Relaxed structures from a DFT study of an adlayer of C2H5 on Ni(111)

They can include metastable forms and reference structures, such as a clean host or a free molecule. Learned potentials proposed many of the starting structures, and made any amorphous part.

A slab (C14H35Ni64, net moment 37.1 μB), relaxed in rev-vdW-DF2 with the first 32 atoms held:
113
Lattice="9.8909 0 0 -4.9455 8.5658 0 0 0 22.5" pbc="T T F"
Ni 0 0 6
Ni 2.473 0 6
Ni 4.946 0 6
Ni 7.418 0 6
Ni -1.236 2.141 6
Ni 1.236 2.141 6
Ni 3.709 2.141 6
Ni 6.182 2.141 6
Ni -2.473 4.283 6
Ni 0 4.283 6
Ni 2.473 4.283 6
Ni 4.946 4.283 6
Ni -3.709 6.424 6
Ni -1.236 6.424 6
Ni 1.236 6.424 6
Ni 3.709 6.424 6
Ni 0 1.428 8.019
Ni 2.473 1.428 8.019
Ni 4.946 1.428 8.019
Ni 7.418 1.428 8.019
Ni -1.236 3.569 8.019
Ni 1.236 3.569 8.019
Ni 3.709 3.569 8.019
Ni 6.182 3.569 8.019
Ni -2.473 5.71 8.019
Ni 0 5.71 8.019
Ni 2.473 5.71 8.019
Ni 4.946 5.71 8.019
Ni -3.709 7.852 8.019
Ni -1.236 7.852 8.019
Ni 1.236 7.852 8.019
Ni 3.709 7.852 8.019
Ni 1.26 0.719 10.035
Ni 3.704 0.723 10.046
Ni 6.196 0.697 10.008
Ni 8.644 0.712 10.02
Ni 4.949 2.837 10.037
Ni 0.016 2.859 10.041
Ni -1.247 4.993 10.044
Ni 1.24 5.002 10.011
Ni 3.716 4.998 10.02
Ni 6.198 4.984 10.035
Ni -2.484 7.145 10.038
Ni 0.01 7.122 10.021
Ni 4.937 7.127 10.004
Ni 2.482 2.837 10.064
Ni 7.435 2.858 10.053
Ni 2.482 7.133 10.087
Ni 4.954 8.543 11.915
Ni 0.001 8.556 11.942
Ni 6.199 2.111 11.995
Ni -1.203 2.156 12.036
Ni 4.949 4.247 11.982
Ni -0.013 4.321 12.028
Ni 2.483 4.286 11.97
Ni -1.277 6.429 11.999
Ni 6.15 6.402 12.023
Ni 1.212 2.138 12.124
Ni 1.251 6.386 12.122
Ni 3.736 6.409 12.149
Ni 2.459 8.562 12.148
Ni 3.741 2.151 12.215
Ni 7.411 4.289 12.188
Ni -2.449 8.557 12.155
H 8.963 1.569 13.746
C 0.177 1.777 13.809
H 0.15 4.589 13.814
C 1.031 5.299 13.773
H 5.84 6.516 13.831
C 6.682 0.523 13.917
H 0.583 0.756 13.947
H 6.122 1.485 13.887
H 1.904 4.626 13.927
C 4.714 6.558 13.864
H -1.637 6.826 13.917
C -1.829 7.928 13.925
H 4.498 7.625 14.045
H 0.949 8.323 14.006
H -0.839 8.395 14.042
C 3.646 2.608 14.14
H 6.044 3.783 14.124
C 7.13 3.962 14.096
H 2.627 2.204 14.186
H 7.604 2.982 14.231
H 3.554 3.701 14.167
C 0.364 2.533 15.132
C 4.327 5.776 15.123
C 0.915 6.13 15.056
H 0.022 6.765 15.077
C 7.467 0.524 15.235
H 1.347 3.01 15.245
H 4.864 4.827 15.207
H 3.259 5.557 15.187
H 1.784 6.776 15.192
H -3.622 7.836 15.231
C -2.604 8.243 15.207
H -0.393 3.312 15.268
C -2.373 4.856 15.262
H -1.312 5.125 15.273
H -2.948 5.784 15.304
H 3.329 8.347 15.281
H 2.267 0.755 15.383
C 4.411 2.167 15.382
H 4.554 1.082 15.46
H 7.909 1.502 15.461
H 5.4 2.634 15.486
H 0.867 5.459 15.936
H 0.253 1.827 15.974
H 4.587 6.367 16.022
H 6.776 0.301 16.069
H -2.066 7.818 16.076
H 7.317 4.32 16.212
H 3.826 2.473 16.272

A slab (C16H40Ni64, net moment 36.9 μB), relaxed in rev-vdW-DF2 with the first 32 atoms held:
120
Lattice="9.8909 0 0 -4.9455 8.5658 0 0 0 22.5" pbc="T T F"
Ni 0 0 6
Ni 2.473 0 6
Ni 4.946 0 6
Ni 7.418 0 6
Ni -1.236 2.141 6
Ni 1.236 2.141 6
Ni 3.709 2.141 6
Ni 6.182 2.141 6
Ni -2.473 4.283 6
Ni 0 4.283 6
Ni 2.473 4.283 6
Ni 4.946 4.283 6
Ni -3.709 6.424 6
Ni -1.236 6.424 6
Ni 1.236 6.424 6
Ni 3.709 6.424 6
Ni 0 1.428 8.019
Ni 2.473 1.428 8.019
Ni 4.946 1.428 8.019
Ni 7.418 1.428 8.019
Ni -1.236 3.569 8.019
Ni 1.236 3.569 8.019
Ni 3.709 3.569 8.019
Ni 6.182 3.569 8.019
Ni -2.473 5.71 8.019
Ni 0 5.71 8.019
Ni 2.473 5.71 8.019
Ni 4.946 5.71 8.019
Ni -3.709 7.852 8.019
Ni -1.236 7.852 8.019
Ni 1.236 7.852 8.019
Ni 3.709 7.852 8.019
Ni 1.232 0.725 10.002
Ni 3.727 0.715 10.017
Ni 0.011 2.837 10.041
Ni 7.427 2.849 10.013
Ni 4.946 2.866 10.032
Ni -1.231 4.999 9.992
Ni 1.24 5.011 10.031
Ni 3.729 4.979 10.022
Ni -2.474 7.126 10.018
Ni 4.946 7.131 10.017
Ni 6.194 0.701 10.06
Ni 8.643 0.729 10.055
Ni 2.469 2.849 10.057
Ni 6.18 5.002 10.068
Ni 2.458 7.144 10.062
Ni 0.021 7.158 10.082
Ni 2.455 0.003 11.928
Ni 6.199 2.145 11.977
Ni 3.707 2.166 12.03
Ni 0.031 4.245 11.956
Ni 2.49 4.296 11.998
Ni 7.417 4.281 11.976
Ni -1.259 6.425 11.989
Ni 3.72 6.399 11.96
Ni 4.938 8.563 11.953
Ni 7.489 0.012 12.18
Ni 4.925 0.123 12.179
Ni 1.246 2.115 12.189
Ni -1.252 2.187 12.163
Ni 4.98 4.252 12.218
Ni 1.128 6.419 12.23
Ni -3.695 6.458 12.15
C 2.619 5.628 13.556
H -1.736 4.426 13.711
H -1.388 6.367 13.73
C -1.227 3.433 13.772
H -0.148 3.726 13.808
H 3.608 6.093 13.78
C -0.266 6.531 13.839
H 1.555 0.429 13.944
C 4.159 0.968 13.933
H 3.738 2.007 13.879
H 1.932 6.437 13.876
H -0.19 7.616 13.929
H 3.268 0.331 14.005
H -0.025 1.162 14.043
C 1.051 1.395 14.041
H 5.899 2.753 14.006
C 5.574 3.806 14.087
H 6.485 4.407 14.057
C 5.812 6.826 14.055
H 5.159 7.702 14.073
C 7.455 0.125 14.154
H 7.316 1.203 14.237
H 5.162 5.97 14.203
H 1.506 8.262 14.169
H 3.07 3.649 14.295
H 1.384 4.084 14.368
C 2.389 4.472 14.496
C -1.563 2.934 15.184
C -3.144 6.857 15.249
H -2.382 7.649 15.225
C 4.817 0.878 15.324
H 7.265 2.725 15.311
C 0.057 6.03 15.252
C 1.431 1.91 15.428
H 0.029 4.95 15.393
H -2.627 5.896 15.389
C 3.237 8.189 15.395
H 9.187 0.035 15.543
H 5.704 1.503 15.458
H -1.015 2.038 15.472
H 2.496 2.125 15.531
C 5.025 4.02 15.504
H 3.324 7.095 15.456
H 2.501 4.77 15.554
H 1.04 6.384 15.589
H 0.16 8.424 15.596
H 4.62 5.026 15.674
H 0.885 2.8 15.757
H 4.261 3.304 15.815
H -1.321 3.714 15.928
H -0.678 6.458 15.954
H 4.085 1.189 16.09
H 1.2 1.114 16.163
H 5.864 3.911 16.216
H -3.742 7.023 16.167
H 2.642 8.504 16.276

A slab (C16H40Ni64, net moment 37.4 μB), relaxed in rev-vdW-DF2 with the first 32 atoms held:
120
Lattice="9.8909 0 0 -4.9455 8.5658 0 0 0 22.5" pbc="T T F"
Ni 0 0 6
Ni 2.473 0 6
Ni 4.946 0 6
Ni 7.418 0 6
Ni -1.236 2.141 6
Ni 1.236 2.141 6
Ni 3.709 2.141 6
Ni 6.182 2.141 6
Ni -2.473 4.283 6
Ni 0 4.283 6
Ni 2.473 4.283 6
Ni 4.946 4.283 6
Ni -3.709 6.424 6
Ni -1.236 6.424 6
Ni 1.236 6.424 6
Ni 3.709 6.424 6
Ni 0 1.428 8.019
Ni 2.473 1.428 8.019
Ni 4.946 1.428 8.019
Ni 7.418 1.428 8.019
Ni -1.236 3.569 8.019
Ni 1.236 3.569 8.019
Ni 3.709 3.569 8.019
Ni 6.182 3.569 8.019
Ni -2.473 5.71 8.019
Ni 0 5.71 8.019
Ni 2.473 5.71 8.019
Ni 4.946 5.71 8.019
Ni -3.709 7.852 8.019
Ni -1.236 7.852 8.019
Ni 1.236 7.852 8.019
Ni 3.709 7.852 8.019
Ni 1.251 0.725 10.036
Ni 3.723 0.698 10.048
Ni 6.191 0.697 10.05
Ni 8.655 0.716 10.006
Ni 2.469 2.827 10.03
Ni 4.949 2.856 10.009
Ni 7.433 2.856 10.017
Ni -1.215 4.981 10.027
Ni 1.221 4.987 10.011
Ni 3.714 4.99 10.039
Ni -2.482 7.128 10.015
Ni 0.023 7.148 10.01
Ni 2.49 7.142 10.05
Ni 4.958 7.119 10.013
Ni 0.022 2.869 10.13
Ni 6.174 5.001 10.074
Ni 2.412 4.223 11.936
Ni -1.215 6.444 11.925
Ni 4.95 8.55 11.932
Ni 3.697 2.119 12.021
Ni 6.186 2.124 11.982
Ni 8.665 2.113 12.034
Ni -2.431 4.263 12
Ni 1.255 6.403 11.983
Ni -2.438 8.542 12.039
Ni 7.443 0.018 12.138
Ni 4.935 4.183 12.108
Ni 3.765 6.437 12.063
Ni -3.651 6.471 12.176
Ni 0.026 8.528 12.165
Ni 1.26 2.046 12.26
Ni -0.023 4.328 12.46
H -2.675 4.662 13.605
H 1.806 6.149 13.647
H 4.198 1.959 13.728
H 5.916 2.225 13.743
C 4.945 2.811 13.69
C 8.271 0.785 13.784
H 8.725 1.824 13.771
H 2.166 4.443 13.788
C -1.551 4.471 13.841
C 1.299 5.146 13.809
H 9.157 0.141 13.911
H 3.739 5.001 13.885
H 5.348 5.624 13.898
C 4.294 5.941 13.882
C -3.158 7.502 13.885
H -2.45 8.37 13.87
H -0.599 7.048 14.001
H -4.127 7.994 14.012
H -1.241 5.496 14.055
C -0.035 7.988 14.061
H 0.681 3.014 14.197
H 1.002 7.69 14.222
C 1.411 2.2 14.252
H 2.396 2.668 14.377
H 3.531 0.785 15.126
C 7.518 0.767 15.11
H 6.732 1.517 15.132
C 4.821 3.41 15.104
H 7.314 3.185 15.249
C -1.631 3.716 15.17
C 3.987 6.621 15.2
C -2.878 6.764 15.2
C 4.432 0.187 15.284
H -0.837 2.984 15.34
H 3.794 3.734 15.326
H 5.48 4.265 15.274
C 0.932 5.192 15.304
H 6.503 5.799 15.282
H 2.929 6.859 15.287
H 2.107 8.377 15.34
H -1.821 6.575 15.389
H 4.547 7.54 15.394
H 0.178 0.844 15.491
C 1.112 1.412 15.517
H 0.106 5.878 15.528
H 5.19 0.858 15.678
H 0.675 4.208 15.701
H 1.904 0.725 15.82
H 5.072 2.66 15.869
H 1.795 5.536 15.892
H 8.195 0.997 15.951
H -1.598 4.423 16.014
H 4.229 5.935 16.033
H -3.24 7.37 16.047
H -0.734 8.05 16.108
H 1.01 2.133 16.354

A slab (C16H40Ni64, net moment 36.9 μB), relaxed in rev-vdW-DF2 with the first 32 atoms held:
120
Lattice="9.8909 0 0 -4.9455 8.5658 0 0 0 22.5" pbc="T T F"
Ni 0 0 6
Ni 2.473 0 6
Ni 4.946 0 6
Ni 7.418 0 6
Ni -1.236 2.141 6
Ni 1.236 2.141 6
Ni 3.709 2.141 6
Ni 6.182 2.141 6
Ni -2.473 4.283 6
Ni 0 4.283 6
Ni 2.473 4.283 6
Ni 4.946 4.283 6
Ni -3.709 6.424 6
Ni -1.236 6.424 6
Ni 1.236 6.424 6
Ni 3.709 6.424 6
Ni 0 1.428 8.019
Ni 2.473 1.428 8.019
Ni 4.946 1.428 8.019
Ni 7.418 1.428 8.019
Ni -1.236 3.569 8.019
Ni 1.236 3.569 8.019
Ni 3.709 3.569 8.019
Ni 6.182 3.569 8.019
Ni -2.473 5.71 8.019
Ni 0 5.71 8.019
Ni 2.473 5.71 8.019
Ni 4.946 5.71 8.019
Ni -3.709 7.852 8.019
Ni -1.236 7.852 8.019
Ni 1.236 7.852 8.019
Ni 3.709 7.852 8.019
Ni 1.246 0.721 10.03
Ni 3.713 0.704 10.048
Ni 6.182 0.702 10.046
Ni 8.652 0.716 10.003
Ni 2.466 2.832 10.027
Ni 4.946 2.861 10.009
Ni 7.426 2.862 10.023
Ni -1.233 4.979 10.044
Ni 1.231 4.996 9.994
Ni 3.73 5.001 10.038
Ni -2.479 7.125 10.02
Ni 0.013 7.149 10.012
Ni 2.494 7.146 10.046
Ni 4.959 7.116 10.024
Ni 0.013 2.861 10.091
Ni 6.188 4.996 10.111
Ni 2.464 4.254 11.922
Ni 4.94 8.554 11.932
Ni -1.232 2.135 12.025
Ni 3.691 2.135 12.021
Ni 6.185 2.141 11.976
Ni -1.229 6.426 11.958
Ni 1.258 6.438 11.972
Ni -2.458 8.549 12.038
Ni 7.431 0.03 12.112
Ni -2.412 4.235 12.147
Ni 4.936 4.206 12.127
Ni 3.756 6.449 12.117
Ni -0.003 8.552 12.141
Ni 1.237 2.064 12.223
Ni 0.047 4.341 12.159
Ni -3.657 6.465 12.178
H 1.705 6.153 13.635
C 8.216 0.837 13.746
H 4.108 1.976 13.716
C 4.789 2.887 13.727
H 1.994 4.442 13.719
C 1.143 5.165 13.699
H 8.615 1.898 13.768
H 5.801 2.403 13.789
H 9.111 0.221 13.916
H -0.838 7.047 13.938
C -3.311 7.546 13.896
H -2.646 8.449 13.851
H 3.535 5.065 13.985
H 5.134 5.716 14.015
C 4.078 6.006 14.003
H -4.304 8 13.991
C -0.217 7.959 14
H 0.444 3.015 14.101
C -2.19 4.442 14.081
H 6.71 4.91 14.074
H -1.456 5.253 14.072
C 1.228 2.258 14.215
H 0.8 7.601 14.167
H 2.181 2.785 14.335
C 7.37 0.76 15.002
H 6.592 1.515 14.991
H 3.378 0.748 15.099
C 4.549 3.435 15.146
H 1.943 8.362 15.131
C 4.302 0.179 15.226
C 0.677 5.162 15.166
H 3.502 3.716 15.323
C 3.762 6.669 15.328
C -3.026 6.913 15.264
H -1.23 2.953 15.421
C -2.049 3.679 15.383
H 5.17 4.303 15.383
H -0.019 5.977 15.401
H -2.009 6.537 15.386
H 0.132 0.808 15.497
C 0.962 1.519 15.516
H 0.212 4.226 15.465
H 6.191 6.086 15.506
H 2.693 6.835 15.471
H 4.28 7.616 15.512
H 5.066 0.879 15.551
H 6.929 3.159 15.67
H 1.551 5.29 15.825
H 7.981 0.936 15.905
H 1.838 0.995 15.908
H 4.783 2.663 15.897
H 4.075 5.99 16.145
H -3.186 7.667 16.05
H -0.796 8.059 16.079
H -1.854 4.411 16.19
H 0.704 2.272 16.289

A slab (C16H40Ni64, net moment 36.4 μB), relaxed in rev-vdW-DF2 with the first 32 atoms held:
120
Lattice="9.8909 0 0 -4.9455 8.5658 0 0 0 22.5" pbc="T T F"
Ni 0 0 6
Ni 2.473 0 6
Ni 4.946 0 6
Ni 7.418 0 6
Ni -1.236 2.141 6
Ni 1.236 2.141 6
Ni 3.709 2.141 6
Ni 6.182 2.141 6
Ni -2.473 4.283 6
Ni 0 4.283 6
Ni 2.473 4.283 6
Ni 4.946 4.283 6
Ni -3.709 6.424 6
Ni -1.236 6.424 6
Ni 1.236 6.424 6
Ni 3.709 6.424 6
Ni 0 1.428 8.019
Ni 2.473 1.428 8.019
Ni 4.946 1.428 8.019
Ni 7.418 1.428 8.019
Ni -1.236 3.569 8.019
Ni 1.236 3.569 8.019
Ni 3.709 3.569 8.019
Ni 6.182 3.569 8.019
Ni -2.473 5.71 8.019
Ni 0 5.71 8.019
Ni 2.473 5.71 8.019
Ni 4.946 5.71 8.019
Ni -3.709 7.852 8.019
Ni -1.236 7.852 8.019
Ni 1.236 7.852 8.019
Ni 3.709 7.852 8.019
Ni 1.244 0.717 10.008
Ni 3.733 0.69 10.031
Ni 8.635 0.71 10.041
Ni 0.011 2.839 10.04
Ni 2.476 2.847 10.018
Ni 4.959 2.856 10.016
Ni 7.429 2.858 9.999
Ni -1.242 5.006 10.02
Ni 1.238 5.012 9.995
Ni 3.729 4.983 10.014
Ni 2.461 7.144 10.049
Ni 4.961 7.136 10.011
Ni 6.18 0.682 10.06
Ni 6.18 5.013 10.087
Ni -2.465 7.129 10.068
Ni 0.004 7.135 10.118
Ni 0.004 4.283 11.95
Ni 3.735 6.421 11.942
Ni 2.485 0.005 12.004
Ni 9.872 0.012 11.954
Ni 3.734 2.131 11.965
Ni 6.199 2.119 11.958
Ni 2.477 4.294 11.96
Ni 7.419 4.277 12.024
Ni 1.27 2.112 12.111
Ni 8.632 2.163 12.062
Ni 4.946 4.225 12.157
Ni -1.279 6.372 12.167
Ni 1.271 6.375 12.158
Ni -3.739 6.497 12.202
Ni 2.451 8.546 12.231
Ni -0.003 8.55 12.251
C 7.75 2.954 13.674
H 1.928 4.049 13.658
C 1.388 5.037 13.704
H 7.441 4.042 13.778
H 0.318 4.707 13.762
H 2.263 0.431 13.89
C 1.577 1.311 13.895
H 4.164 1.643 13.932
H 6.814 2.423 13.92
H 0.583 0.853 13.979
H 3.54 3.183 14
C 4.357 3.91 14.041
H 4.045 8.54 13.992
C 4.791 0.758 14.083
H 5.818 1.118 14.128
H 3.85 4.871 14.125
H 4.524 6.384 14.074
C -1.282 6.477 14.127
C 5.593 6.594 14.115
H -0.261 6.865 14.118
H 2.949 7.189 14.107
C 2.984 8.281 14.114
H 6.101 5.626 14.179
H -1.947 7.338 14.153
H -0.279 3.357 14.681
H -0.79 1.698 14.833
C -1.15 2.721 14.801
C 1.702 5.566 15.108
C 1.85 2.048 15.21
H 1.387 3.033 15.262
H 2.765 5.783 15.27
H 1.136 6.471 15.334
H 2.911 2.18 15.429
H 5.662 2.741 15.403
C 5.101 3.679 15.352
H -2.413 5.063 15.406
C -1.491 5.65 15.375
C -4.081 7.356 15.41
C 4.425 0.237 15.471
C 7.468 0.183 15.491
H 7.009 1.175 15.546
H -4.731 8.228 15.524
H 3.352 0.092 15.614
H 5.786 4.492 15.612
H -0.664 4.976 15.593
H -3.058 7.686 15.6
H -1.604 2.941 15.785
H -0.032 7.873 15.766
H 1.428 4.821 15.876
H 1.82 8.049 15.944
H 1.43 1.464 16.05
H 8.335 0.218 16.174
H 4.731 0.997 16.213
H 4.356 3.642 16.171
H -1.548 6.34 16.237
H 5.548 6.672 16.243

A slab (C18H45Ni64, net moment 36.5 μB), relaxed in rev-vdW-DF2 with the first 32 atoms held:
127
Lattice="9.8909 0 0 -4.9455 8.5658 0 0 0 22.5" pbc="T T F"
Ni 0 0 6
Ni 2.473 0 6
Ni 4.946 0 6
Ni 7.418 0 6
Ni -1.236 2.141 6
Ni 1.236 2.141 6
Ni 3.709 2.141 6
Ni 6.182 2.141 6
Ni -2.473 4.283 6
Ni 0 4.283 6
Ni 2.473 4.283 6
Ni 4.946 4.283 6
Ni -3.709 6.424 6
Ni -1.236 6.424 6
Ni 1.236 6.424 6
Ni 3.709 6.424 6
Ni 0 1.428 8.019
Ni 2.473 1.428 8.019
Ni 4.946 1.428 8.019
Ni 7.418 1.428 8.019
Ni -1.236 3.569 8.019
Ni 1.236 3.569 8.019
Ni 3.709 3.569 8.019
Ni 6.182 3.569 8.019
Ni -2.473 5.71 8.019
Ni 0 5.71 8.019
Ni 2.473 5.71 8.019
Ni 4.946 5.71 8.019
Ni -3.709 7.852 8.019
Ni -1.236 7.852 8.019
Ni 1.236 7.852 8.019
Ni 3.709 7.852 8.019
Ni 1.258 0.718 9.984
Ni 3.729 0.723 10.045
Ni 8.655 0.72 10.006
Ni -0.003 2.845 10.002
Ni 2.505 2.868 10.032
Ni -1.252 4.981 9.999
Ni 1.247 4.994 10.019
Ni -2.482 7.13 9.998
Ni 0.004 7.142 10.005
Ni 2.488 7.126 10.023
Ni 4.949 7.114 10.034
Ni 6.182 0.716 10.051
Ni 7.425 2.849 10.098
Ni 4.966 2.86 10.103
Ni 3.732 4.993 10.097
Ni 6.185 4.985 10.105
Ni -1.227 6.407 11.938
Ni -4.911 8.565 11.928
Ni 1.274 2.178 11.953
Ni 0.003 4.276 11.956
Ni 1.208 6.415 12.006
Ni -2.456 8.556 11.978
Ni 2.49 8.552 11.989
Ni -1.137 2.091 12.144
Ni 3.684 2.115 12.123
Ni 6.218 2.063 12.146
Ni 2.409 4.316 12.094
Ni -3.681 6.482 12.123
Ni 3.683 6.474 12.148
Ni -0.008 8.486 12.104
Ni -2.41 4.298 12.157
Ni 4.958 4.274 12.203
H 0.761 0.676 13.7
C 0.239 1.647 13.743
H 1.092 2.385 13.744
H 7.969 0.008 13.793
H -0.56 3.761 13.828
H -0.697 5.484 13.779
H 1.09 6.593 13.82
C -2.913 7.365 13.812
H -2.342 8.333 13.751
C -1.312 4.571 13.853
H -2.109 6.636 13.904
C 0.449 7.509 13.851
C 3.527 7.582 13.877
H 4.585 7.846 13.903
H 4.428 0.88 14.026
C 6.805 2.044 14.046
H 7.882 2.2 13.991
C 2.215 4.55 14.032
H 4.693 5.758 14.029
H 1.173 8.317 13.95
C 3.799 1.765 14.052
H 4.472 2.613 14.129
H 6.373 3.043 14.061
H 2.891 3.702 14.072
C 5.198 4.798 14.115
H 6.261 5.028 14.077
H 2.822 5.444 14.051
C -0.318 1.703 15.172
C 1.318 4.556 15.24
C -3.58 7.413 15.195
C -0.294 7.442 15.188
H 2.257 0.849 15.316
C 2.923 1.705 15.281
C -1.883 4.571 15.28
H 0.658 5.416 15.302
H -0.882 6.543 15.348
C 3.198 7.077 15.294
H 8.89 0.877 15.357
C 6.508 1.359 15.372
H -0.859 2.612 15.42
H 0.707 3.667 15.361
H 5.727 6.523 15.411
H -4.237 8.264 15.366
H -0.963 8.283 15.355
H 6.946 0.371 15.495
H 2.317 2.591 15.455
H 7.376 3.713 15.497
C 4.887 4.219 15.497
H -2.474 5.457 15.51
H 2.136 6.916 15.474
H 5.446 1.27 15.602
H 3.706 6.153 15.566
H 5.365 3.267 15.725
H 3.822 4.099 15.706
H 0.497 1.615 15.907
H -1.062 4.556 16.015
H -2.797 7.474 15.972
H 0.438 7.479 16.015
H 3.541 7.815 16.041
H 1.961 4.615 16.143
H 3.578 1.625 16.174
H 6.95 1.967 16.186
H 5.274 4.918 16.265

A slab (C18H45Ni64, net moment 36.5 μB), relaxed in rev-vdW-DF2 with the first 32 atoms held:
127
Lattice="9.8909 0 0 -4.9455 8.5658 0 0 0 22.5" pbc="T T F"
Ni 0 0 6
Ni 2.473 0 6
Ni 4.946 0 6
Ni 7.418 0 6
Ni -1.236 2.141 6
Ni 1.236 2.141 6
Ni 3.709 2.141 6
Ni 6.182 2.141 6
Ni -2.473 4.283 6
Ni 0 4.283 6
Ni 2.473 4.283 6
Ni 4.946 4.283 6
Ni -3.709 6.424 6
Ni -1.236 6.424 6
Ni 1.236 6.424 6
Ni 3.709 6.424 6
Ni 0 1.428 8.019
Ni 2.473 1.428 8.019
Ni 4.946 1.428 8.019
Ni 7.418 1.428 8.019
Ni -1.236 3.569 8.019
Ni 1.236 3.569 8.019
Ni 3.709 3.569 8.019
Ni 6.182 3.569 8.019
Ni -2.473 5.71 8.019
Ni 0 5.71 8.019
Ni 2.473 5.71 8.019
Ni 4.946 5.71 8.019
Ni -3.709 7.852 8.019
Ni -1.236 7.852 8.019
Ni 1.236 7.852 8.019
Ni 3.709 7.852 8.019
Ni 1.253 0.72 10.012
Ni 6.18 0.724 10.032
Ni 8.663 0.713 9.98
Ni 0.003 2.844 10.007
Ni 7.401 2.873 10.046
Ni -1.239 4.985 10.005
Ni 1.255 4.99 10.025
Ni -2.474 7.143 10.002
Ni 0.014 7.145 10.001
Ni 2.496 7.121 10.008
Ni 4.959 7.112 10.029
Ni 3.73 0.732 10.058
Ni 2.486 2.855 10.085
Ni 4.947 2.862 10.106
Ni 3.729 4.986 10.1
Ni 6.19 4.996 10.103
Ni -1.206 6.419 11.931
Ni 2.488 8.558 11.94
Ni 0.029 0.001 11.954
Ni 2.488 0.016 12
Ni 8.643 2.124 11.976
Ni 0.022 4.257 11.971
Ni 1.233 6.414 11.995
Ni 1.164 2.126 12.08
Ni 6.219 2.097 12.122
Ni 2.43 4.303 12.123
Ni -3.632 6.505 12.125
Ni 3.733 6.474 12.121
Ni 0.023 8.492 12.097
Ni 3.69 2.125 12.181
Ni -2.362 4.337 12.177
Ni 5.004 4.283 12.184
H 8.137 0.068 13.703
H -2.039 8.34 13.729
H 8.263 2.125 13.831
H -0.332 3.763 13.806
C -1.054 4.609 13.843
H -0.416 5.504 13.776
H 1.321 6.647 13.777
C -2.664 7.402 13.781
C 0.676 7.566 13.816
C 3.807 7.712 13.764
H 4.844 8.117 13.789
C 7.154 2.083 13.905
H -1.879 6.644 13.866
H 1.408 8.368 13.909
H 1.521 0.928 14.019
H 4.658 0.925 14.02
C 0.913 1.823 14.017
H 6.851 3.125 13.993
C 5.478 4.837 14.045
H 6.552 5.029 13.991
H 3.114 5.511 14.036
H 5.021 5.826 13.97
C 4.062 1.83 14.109
H 4.78 2.645 14.121
H 1.599 2.662 14.087
H 3.151 3.776 14.112
C 2.482 4.632 14.059
C 0.032 1.791 15.242
C 3.542 7.192 15.195
C -3.313 7.459 15.17
C -0.033 7.501 15.173
H 9.237 0.95 15.268
C 6.857 1.424 15.254
C -1.612 4.622 15.275
C 1.624 4.696 15.299
H 0.952 5.547 15.338
H -0.621 6.604 15.342
H -3.97 8.311 15.332
H 7.269 0.428 15.39
C 3.334 1.794 15.447
H -0.559 2.687 15.416
C 5.195 4.288 15.446
H 4.051 6.265 15.448
H 5.999 6.571 15.401
H 2.48 7.026 15.374
H -0.696 8.342 15.353
H 5.794 1.358 15.474
H 1.029 3.804 15.491
H 7.665 3.758 15.521
H -2.219 5.501 15.489
H 2.682 0.933 15.592
H 2.744 2.681 15.681
H 5.667 3.332 15.667
H 4.134 4.186 15.678
H -2.526 7.527 15.939
H 3.885 7.923 15.946
H -0.784 4.637 16.002
H 0.718 7.54 15.983
H 0.69 1.688 16.129
H 7.309 2.029 16.062
H 4.097 1.736 16.249
H 2.294 4.811 16.175
H 5.608 4.988 16.198
